Relaxed surfaces of Sr3Ga8 (Immm)

Miller indices refer to the conventional cell with roughly a = 4.4 Å, b = 4.6 Å, c = 26.0 Å. A slab's termination, or an adsorbate's site, needn't be the most stable one. Unless it was free, the lattice is the bulk crystal's, which may come from another functional.

A (010) slab (40 Ga and 15 Sr atoms), relaxed in r2SCAN:
55
Lattice="4.3398 0 0 0 25.7533 0 0 0 24.5864" pbc="T T F"
Ga 0 11.611 7.638
Ga 0 14.142 7.638
Ga 0 6.487 7.746
Ga 2.17 10.348 7.697
Ga 2.17 15.405 7.697
Ga 0 19.267 7.746
Sr 0 0 7.813
Sr 2.17 4.099 7.842
Ga 2.17 7.83 7.809
Ga 2.17 17.923 7.809
Sr 2.17 21.655 7.842
Ga 2.17 1.286 9.853
Ga 0 2.504 9.945
Sr 2.17 12.877 9.861
Ga 0 23.249 9.945
Ga 2.17 24.468 9.853
Sr 0 9.13 10.007
Sr 0 16.623 10.007
Ga 0 5.023 10.063
Ga 2.17 6.526 10.089
Ga 2.17 19.227 10.089
Ga 0 20.73 10.063
Sr 0 0 12.293
Sr 2.17 3.768 12.293
Ga 0 6.442 12.293
Ga 2.17 7.947 12.293
Ga 2.17 10.471 12.293
Ga 0 11.646 12.293
Ga 0 14.107 12.293
Ga 2.17 15.282 12.293
Ga 2.17 17.806 12.293
Ga 0 19.311 12.293
Sr 2.17 21.986 12.293
Ga 0 5.023 14.524
Ga 2.17 6.526 14.497
Ga 2.17 19.227 14.497
Ga 0 20.73 14.524
Ga 0 2.504 14.642
Sr 0 9.13 14.579
Sr 0 16.623 14.579
Ga 0 23.249 14.642
Ga 2.17 1.286 14.734
Sr 2.17 12.877 14.725
Ga 2.17 24.468 14.734
Sr 2.17 4.099 16.744
Sr 2.17 21.655 16.744
Sr 0 0 16.774
Ga 0 6.487 16.841
Ga 2.17 7.83 16.778
Ga 2.17 17.923 16.778
Ga 0 19.267 16.841
Ga 2.17 10.348 16.89
Ga 0 11.611 16.948
Ga 0 14.142 16.948
Ga 2.17 15.405 16.89

A (011) slab (48 Ga and 18 Sr atoms), relaxed in r2SCAN:
66
Lattice="4.3398 0 0 0 26.1597 0 0 0 28.9655" pbc="T T F"
Sr 0 0.155 7.84
Sr 0 9.147 8.616
Sr 2.17 22.108 8.59
Ga 2.17 6.77 8.886
Ga 0 19.758 8.905
Ga 0 5.459 9.199
Ga 2.17 18.456 9.234
Ga 0 2.975 9.426
Ga 2.17 1.755 9.505
Ga 2.17 15.973 9.557
Ga 0 14.75 9.666
Ga 2.17 25.282 9.918
Ga 0 12.242 10.041
Ga 2.17 11.077 10.294
Ga 0 24.078 10.251
Ga 2.17 8.586 10.936
Ga 0 21.616 10.921
Ga 0 7.109 11.23
Ga 2.17 20.157 11.244
Sr 2.17 4.54 11.582
Sr 0 17.586 11.638
Sr 0 0.829 12.102
Sr 2.17 13.881 12.141
Sr 2.17 23.272 12.846
Sr 0 10.197 12.885
Ga 2.17 7.562 13.415
Ga 0 20.635 13.421
Ga 0 6.081 13.648
Ga 2.17 19.155 13.671
Ga 0 3.597 14.058
Ga 2.17 16.678 14.144
Ga 2.17 2.435 14.227
Ga 0 15.513 14.341
Ga 2.17 26.146 14.625
Ga 0 13.065 14.738
Ga 0 24.981 14.822
Ga 2.17 11.902 14.907
Ga 2.17 9.419 15.318
Ga 0 22.504 15.295
Ga 2.17 21.025 15.544
Ga 0 7.937 15.551
Sr 2.17 5.302 16.08
Sr 0 18.387 16.119
Sr 0 1.619 16.825
Sr 2.17 14.671 16.864
Sr 2.17 24.073 17.328
Sr 0 10.959 17.383
Ga 2.17 8.39 17.735
Ga 0 21.502 17.722
Ga 0 6.913 18.029
Ga 2.17 20.043 18.045
Ga 0 4.423 18.671
Ga 2.17 17.581 18.715
Ga 2.17 3.257 18.925
Ga 0 16.377 19.048
Ga 2.17 0.75 19.3
Ga 0 25.686 19.409
Ga 2.17 12.524 19.539
Ga 0 13.745 19.46
Ga 0 23.203 19.732
Ga 2.17 10.04 19.766
Ga 0 8.729 20.08
Ga 2.17 21.901 20.06
Sr 2.17 6.352 20.35
Sr 0 19.551 20.375
Sr 2.17 15.344 21.126

A (114) slab (32 Ga and 12 Sr atoms), relaxed in r2SCAN:
44
Lattice="6.3191 0 0 2.8013 14.3391 0 0 0 25.4502" pbc="T T F"
Ga 3.114 11.661 8.046
Ga 1.608 7.474 8.124
Ga 1.888 1.364 8.171
Sr 4.704 8.693 8.259
Sr 6.166 12.835 8.261
Sr 4.87 2.65 8.548
Ga 3.452 5.669 8.565
Ga 6.204 5.685 8.573
Ga 7.822 9.902 8.703
Ga 2.953 14.05 8.799
Ga 1.675 3.788 8.975
Ga 6.261 10.389 10.663
Ga 4.905 0.132 10.762
Ga 4.902 6.353 10.781
Ga 3.24 4.394 11.243
Ga 6.616 4.38 11.267
Sr 1.731 7.444 11.318
Sr 3.128 11.512 11.285
Sr 1.78 1.335 11.446
Ga 6.288 12.658 11.734
Ga 4.88 8.646 11.79
Ga 4.953 2.482 11.91
Ga 1.903 4.917 13.54
Ga 3.37 9.081 13.716
Ga 4.778 13.093 13.661
Sr 5.077 6.064 14.005
Sr 7.927 14.295 14.132
Ga 3.616 3.006 14.207
Ga 6.56 3.02 14.183
Sr 6.53 10.227 14.165
Ga 1.954 1.047 14.669
Ga 1.951 7.267 14.688
Ga 3.397 11.35 14.787
Ga 5.182 3.612 16.476
Ga 6.705 7.689 16.651
Ga 8.155 11.837 16.747
Ga 0.652 1.715 16.877
Ga 3.404 1.731 16.885
Sr 1.986 4.75 16.903
Sr 3.492 8.904 17.189
Sr 4.953 13.045 17.192
Ga 4.969 6.036 17.28
Ga 8.05 14.265 17.326
Ga 6.544 10.078 17.404

A (013) slab (24 Ga and 9 Sr atoms), relaxed in r2SCAN:
33
Lattice="4.3398 0 0 2.1699 14.604 0 0 0 28.0067" pbc="T T F"
Sr 4.339 11.02 7.987
Ga 4.339 14.454 8.646
Ga 2.169 13.335 8.797
Ga 2.169 8.872 9.013
Ga 4.338 7.761 9.741
Sr 4.339 2.125 9.792
Ga 2.169 11.266 10.372
Ga 4.339 5.455 10.728
Ga 4.339 9.97 11.132
Ga 2.169 4.366 11.231
Sr 4.34 13.411 11.742
Sr 2.169 7.631 12.309
Ga 2.17 2.15 12.431
Ga 4.34 1.105 13.035
Ga 2.17 11.113 13.046
Ga 4.339 9.783 13.746
Sr 4.34 4.334 14.003
Ga 2.17 13.489 14.26
Ga 4.34 7.563 14.972
Ga 4.34 12.159 14.96
Ga 2.17 6.518 15.575
Sr 2.17 1.037 15.698
Sr 2.17 9.86 16.265
Ga 2.171 4.302 16.776
Ga 2.17 13.302 16.875
Ga 4.341 3.213 17.279
Ga 4.341 12.006 17.635
Sr 4.34 6.543 18.215
Ga 4.341 0.907 18.266
Ga 4.341 14.4 18.994
Ga 4.34 9.937 19.21
Ga 2.171 8.818 19.361
Sr 2.171 12.252 20.02

A (017) slab (32 Ga and 12 Sr atoms), relaxed in r2SCAN:
44
Lattice="4.3398 0 0 2.1699 20.5974 0 0 0 25.4831" pbc="T T F"
Ga 2.17 4.683 7.978
Ga 4.34 10.723 7.971
Sr 4.34 7.142 8.058
Ga 2.17 16.873 8.147
Ga 2.17 19.408 8.074
Sr 2.17 13.292 8.398
Sr 2.17 1.211 8.498
Ga 2.17 9.728 8.525
Ga 4.34 3.784 8.798
Ga 4.34 15.801 8.961
Ga 4.34 18.456 9.41
Ga 2.17 8.182 10.544
Ga 2.17 20.097 10.731
Ga 4.34 2.18 10.853
Ga 4.34 14.131 10.851
Sr 4.34 10.769 11.226
Sr 2.17 4.696 11.261
Ga 4.34 7.349 11.445
Sr 2.17 16.789 11.519
Ga 2.17 13.392 11.818
Ga 4.34 19.267 12.015
Ga 2.17 1.325 12.074
Ga 4.34 3.173 13.409
Ga 4.34 5.828 13.468
Ga 2.17 11.703 13.665
Sr 2.17 8.306 13.964
Ga 4.34 17.746 14.038
Sr 2.17 20.399 14.222
Sr 4.34 14.326 14.257
Ga 2.17 2.318 14.63
Ga 4.34 10.964 14.632
Ga 2.17 4.998 14.752
Ga 2.17 16.913 14.939
Ga 4.34 6.639 16.073
Ga 4.34 9.294 16.522
Ga 2.17 0.713 16.685
Sr 4.34 3.287 16.985
Ga 2.17 15.366 16.958
Sr 2.17 11.803 17.085
Ga 2.17 8.222 17.337
Ga 2.17 5.687 17.409
Sr 4.34 17.953 17.425
Ga 4.34 14.372 17.512
Ga 2.17 20.412 17.505

A (015) slab (24 Ga and 9 Sr atoms), relaxed in r2SCAN with the first 14 atoms held:
33
Lattice="4.3398 0 0 2.1699 17.2531 0 0 0 25.735" pbc="T T F"
Sr 2.17 0.215 11.128
Ga 2.17 3.647 11.144
Ga 4.34 13.961 11.179
Ga 4.34 2.751 11.944
Sr 4.34 6.114 12.022
Ga 4.34 9.478 12.099
Ga 2.17 8.581 12.899
Sr 2.17 12.013 12.915
Ga 2.17 15.521 12.865
Ga 4.34 0.867 13.624
Ga 4.34 14.419 13.847
Sr 2.17 3.272 14.556
Ga 2.17 6.704 14.572
Ga 4.34 17.018 14.607
Ga 2.17 0.523 7.862
Sr 4.34 14.279 7.915
Ga 2.17 16.729 8.253
Sr 4.34 2.99 8.51
Ga 4.34 6.495 8.808
Ga 2.17 5.429 9.301
Ga 2.17 12.387 9.379
Sr 2.17 8.938 9.522
Ga 2.17 15.042 10.214
Ga 4.34 11.444 10.427
Ga 4.34 5.78 15.431
Sr 4.34 9.182 15.568
Ga 4.34 12.581 15.619
Ga 2.17 11.584 16.168
Ga 4.34 1.325 16.307
Sr 2.17 15.064 16.38
Ga 4.34 3.89 17.101
Ga 2.17 0.133 17.287
Ga 2.17 2.672 17.78

A (112) slab (32 Ga and 12 Sr atoms), relaxed in r2SCAN with the first 15 atoms held:
44
Lattice="6.3191 0 0 -0.1791 13.2574 0 0 0 27.6083" pbc="T T F"
Sr 5.008 7.682 11.689
Ga 1.848 8.993 12.01
Ga 0.358 4.732 12.59
Ga 3.518 4.773 12.6
Ga 2.028 0.512 13.18
Sr 5.187 1.822 13.501
Ga 2.028 2.963 13.781
Ga 0.358 9.785 13.828
Sr 3.518 11.006 14.127
Ga 0.358 12.227 14.426
Ga 5.187 5.791 14.473
Sr 2.028 6.932 14.753
Ga 5.187 8.242 15.074
Ga 0.537 4.022 15.664
Ga 3.697 3.981 15.654
Ga 0.092 11.042 7.566
Sr 3.018 12.297 7.851
Ga 6.223 0.048 8.366
Ga 4.925 7.055 8.571
Sr 1.688 8.33 8.573
Ga 4.81 9.637 8.854
Ga 0.434 5.423 9.528
Ga 3.181 5.436 9.528
Ga 4.905 1.298 9.97
Sr 1.762 2.504 10.37
Ga 4.968 3.777 10.482
Ga 3.262 10.495 10.664
Sr 0.127 11.688 11.126
Ga 3.283 12.948 11.25
Ga 1.872 6.56 11.523
Ga 5.17 13.01 16.235
Sr 2.171 1.116 16.389
Ga 5.302 2.213 16.715
Ga 3.673 9.057 16.96
Sr 0.498 10.287 17.307
Ga 3.659 11.499 17.601
Ga 2.171 5.033 17.697
Sr 5.293 6.283 17.836
Ga 1.983 7.551 17.99
Ga 0.408 3.402 18.715
Ga 3.968 3.38 18.688
Ga 1.98 12.575 19.125
Sr 5.387 0.515 19.552
Ga 2.197 1.775 19.588

A (110) slab (32 Ga and 12 Sr atoms), relaxed in r2SCAN:
44
Lattice="6.3191 0 0 -3.1595 12.8767 0 0 0 28.0179" pbc="T T F"
Sr 1.615 4.007 7.807
Ga 4.878 2.743 7.924
Ga 4.786 5.221 8.13
Sr 0.01 0.101 9.122
Ga 3.129 1.414 9.095
Ga 0.307 6.571 9.317
Ga 3.002 6.565 9.339
Ga 0.095 11.822 9.389
Ga -1.493 7.981 10.547
Sr 1.635 9.215 10.733
Ga -1.515 10.508 10.717
Ga 1.66 2.469 10.877
Sr 4.847 3.804 11.076
Ga 1.739 4.989 11.075
Ga 3.286 11.65 12.33
Ga 0.174 1.261 12.433
Ga 0.082 6.483 12.395
Ga 3.444 6.504 12.387
Sr 3.342 0.046 12.473
Ga 1.809 7.878 13.829
Sr -1.338 9.112 13.88
Ga 1.83 10.413 13.949
Ga 5.026 2.464 14.069
Sr 1.875 3.765 14.138
Ga 5.048 4.999 14.189
Sr -2.804 12.831 15.545
Ga 0.456 6.394 15.622
Ga 3.412 6.373 15.631
Ga 0.363 11.616 15.585
Ga 3.57 1.226 15.688
Ga -1.201 7.888 16.943
Sr 2.009 9.073 16.942
Ga -1.123 10.408 17.14
Ga 2.053 2.369 17.301
Sr 5.222 3.662 17.285
Ga 2.03 4.896 17.47
Ga 0.442 1.054 18.629
Ga 0.23 6.306 18.701
Ga 3.855 6.311 18.679
Ga -2.591 11.463 18.923
Sr 0.527 12.776 18.896
Ga 2.07 7.655 19.888
Ga 1.978 10.133 20.094
Sr -1.078 8.87 20.211
